Relaxed structures: P-3m1 Ag2BaS2(0001) on C2/c ZrMo2O8(20-1)

3 cells of Ag2BaS2(0001) on 1 of ZrMo2O8(20-1), with [01-10] along [1-12]; the film is strained by +4.2% and +0.3% in the plane and −1.9% along its normal. The learned potential PET-MAD placed the film on the substrate, for up to three pairs of terminations. DFT then relaxed up to 6 Å on each side of the interface, with the rest of the substrate held and the rest of the film rigid, and the same atoms of each slab alone.

The interface (24 Ag, 12 Ba, 14 Mo, 56 O, 24 S and 7 Zr atoms), relaxed in r2SCAN+rVV10:
137
Lattice="7.6354 0 0 -3.5977 6.7347 0 0 0 60.48" pbc="T T F"
O 0.929 1.634 6.756
O 3.979 4.65 7.305
O 0.951 5.08 7.566
O 6.562 0.326 8.043
Mo 2.72 5.354 8.22
Mo 0.837 1.684 8.432
Zr -0.742 5.107 8.654
O -0.651 3.045 8.766
O 2.068 2.796 8.854
O -2.042 6.686 9.001
O 3.27 5.142 9.941
O 0.58 5.867 9.96
O -0.061 1.362 10.433
O 4.703 1.836 10.372
O -1.761 4.481 10.431
Mo 6.156 2.631 10.68
Zr -3.094 6.199 11.163
O 2.475 0.007 11.842
Mo 0.744 6.066 11.755
O 2.492 6.571 12.048
O -1.344 2.558 12.449
O 0.6 4.526 12.383
O 4.366 4.685 12.621
O 2.455 2.802 13.129
O 0.554 0.717 13.172
O 4.185 0.552 13.323
Mo 2.316 1.175 13.557
Zr 6.149 1.076 13.971
Mo 4.445 4.477 14.385
O 3.015 5.831 14.619
O 4.871 2.706 14.77
O -1.821 5.365 14.813
O 2.537 1.204 15.321
O -0.185 1.964 15.385
O 5.116 0.462 15.937
O 0.575 4.537 15.893
O 3.375 4.071 16.087
Mo 1.944 5.426 16.322
Zr 3.838 2.092 16.735
Mo 0.036 1.992 17.149
O 5.803 2.616 17.383
O 1.798 2.451 17.534
O -0.103 0.366 17.577
O 3.668 0.526 18.15
O 2.024 5.217 18.085
O 3.893 3.292 18.701
O -1.841 5.377 18.658
O -0.111 3.127 18.852
Mo -1.98 3.751 19.086
Zr 1.853 3.651 19.5
Mo 3.747 0.317 19.914
O 2.317 1.672 20.148
O 5.116 1.206 20.342
O 0.575 5.282 20.298
O -1.777 3.789 20.843
O 3.146 4.523 20.98
O -0.101 0.416 21.325
O 0.853 3.05 21.425
O -0.94 6.635 21.613
Mo 1.24 1.271 21.843
Zr -0.474 4.662 22.244
Mo 3.284 4.43 22.741
O 3.202 2.77 23.04
O 1.473 5.092 22.978
O -2.606 4.972 23.109
O -0.806 2.9 23.33
O 1.262 0.934 23.61
O -0.527 5.811 24.294
O 5.16 1.019 24.413
O 3.167 5.402 24.642
Mo 1.276 6.12 24.81
Zr -2.541 6.104 25.006
Mo -0.614 2.698 25.086
O 0.811 3.629 25.367
O -0.112 1.02 25.723
O -1.91 3.771 25.705
O 1.127 6.155 26.518
Ag 3.253 1.837 27.706
S -1.823 6.319 27.733
Ag -0.482 4.093 27.85
Ag 3.221 6.286 27.785
S 5.726 1.845 28.477
S 2.017 3.967 28.474
Ba 0.774 6.307 30.132
Ba 0.65 1.786 30.162
Ba 4.53 4.066 30.186
S 3.2 1.823 31.962
S -0.538 4.077 31.954
S 3.321 6.324 31.958
Ag 5.754 1.856 32.816
Ag 2.01 4.101 32.816
Ag -1.734 6.346 32.816
Ag 3.186 1.812 34.578
Ag -0.559 4.057 34.578
Ag 3.333 6.302 34.578
S 5.733 1.819 35.433
S 1.988 4.064 35.433
S -1.756 6.308 35.433
Ba 0.652 1.835 37.232
Ba 4.543 4.08 37.232
Ba 0.799 6.325 37.232
S 3.208 1.853 39.03
S -0.536 4.098 39.03
S 3.354 6.343 39.03
Ag 5.754 1.856 39.883
Ag 2.01 4.101 39.883
Ag -1.734 6.346 39.883
Ag 3.186 1.812 41.646
Ag -0.559 4.057 41.646
Ag 3.333 6.302 41.646
S 5.733 1.819 42.5
S 1.988 4.064 42.5
S -1.756 6.308 42.5
Ba 0.652 1.835 44.299
Ba 4.543 4.08 44.299
Ba 0.799 6.325 44.299
S 3.208 1.853 46.097
S -0.536 4.098 46.097
S 3.354 6.343 46.097
Ag 5.754 1.856 46.95
Ag 2.01 4.101 46.95
Ag -1.734 6.346 46.95
Ag 3.186 1.812 48.713
Ag -0.559 4.057 48.713
Ag 3.333 6.302 48.713
S 5.743 1.829 49.582
S 1.998 4.074 49.582
S -1.746 6.319 49.582
Ba 0.666 1.856 51.384
Ba 4.557 4.101 51.384
Ba 0.813 6.346 51.384
S 3.214 1.859 53.273
S -0.53 4.104 53.273
S 3.361 6.349 53.273
Ag 5.769 1.875 53.714
Ag 2.025 4.12 53.714
Ag -1.72 6.365 53.714

The strained slab of P-3m1 Ag2BaS2(0001) alone (24 Ag, 12 Ba and 24 S atoms), relaxed in r2SCAN+rVV10:
60
Lattice="7.6354 0 0 -3.5977 6.7347 0 0 0 40.32" pbc="T T F"
Ag 3.12 1.775 7.21
Ag -0.625 4.023 7.21
Ag 3.267 6.265 7.21
S -1.81 6.286 7.649
S 5.68 1.797 7.652
S 1.936 4.042 7.652
Ba 0.592 1.803 9.542
Ba 4.483 4.048 9.543
Ba 0.74 6.293 9.545
S 3.153 1.829 11.344
S -0.592 4.075 11.343
S 3.3 6.32 11.344
Ag 5.71 1.859 12.212
Ag 1.966 4.104 12.212
Ag -1.779 6.349 12.212
Ag 3.142 1.815 13.975
Ag -0.603 4.06 13.975
Ag 3.288 6.305 13.975
S 5.689 1.822 14.829
S 1.944 4.067 14.829
S -1.8 6.312 14.829
Ba 0.608 1.839 16.628
Ba 4.499 4.083 16.628
Ba 0.755 6.328 16.628
S 3.164 1.856 18.427
S -0.581 4.101 18.427
S 3.31 6.346 18.427
Ag 5.71 1.859 19.28
Ag 1.966 4.104 19.28
Ag -1.779 6.349 19.28
Ag 3.142 1.815 21.042
Ag -0.603 4.06 21.042
Ag 3.288 6.305 21.042
S 5.689 1.822 21.897
S 1.944 4.067 21.897
S -1.8 6.312 21.897
Ba 0.608 1.839 23.695
Ba 4.499 4.083 23.695
Ba 0.755 6.328 23.695
S 3.164 1.856 25.494
S -0.581 4.101 25.494
S 3.31 6.346 25.494
Ag 5.71 1.859 26.347
Ag 1.966 4.104 26.347
Ag -1.779 6.349 26.347
Ag 3.142 1.815 28.109
Ag -0.603 4.06 28.109
Ag 3.288 6.305 28.109
S 5.698 1.832 28.979
S 1.954 4.077 28.979
S -1.79 6.322 28.979
Ba 0.622 1.859 30.78
Ba 4.513 4.104 30.78
Ba 0.769 6.349 30.78
S 3.17 1.862 32.669
S -0.575 4.107 32.669
S 3.316 6.352 32.669
Ag 5.725 1.879 33.11
Ag 1.98 4.123 33.11
Ag -1.764 6.368 33.11
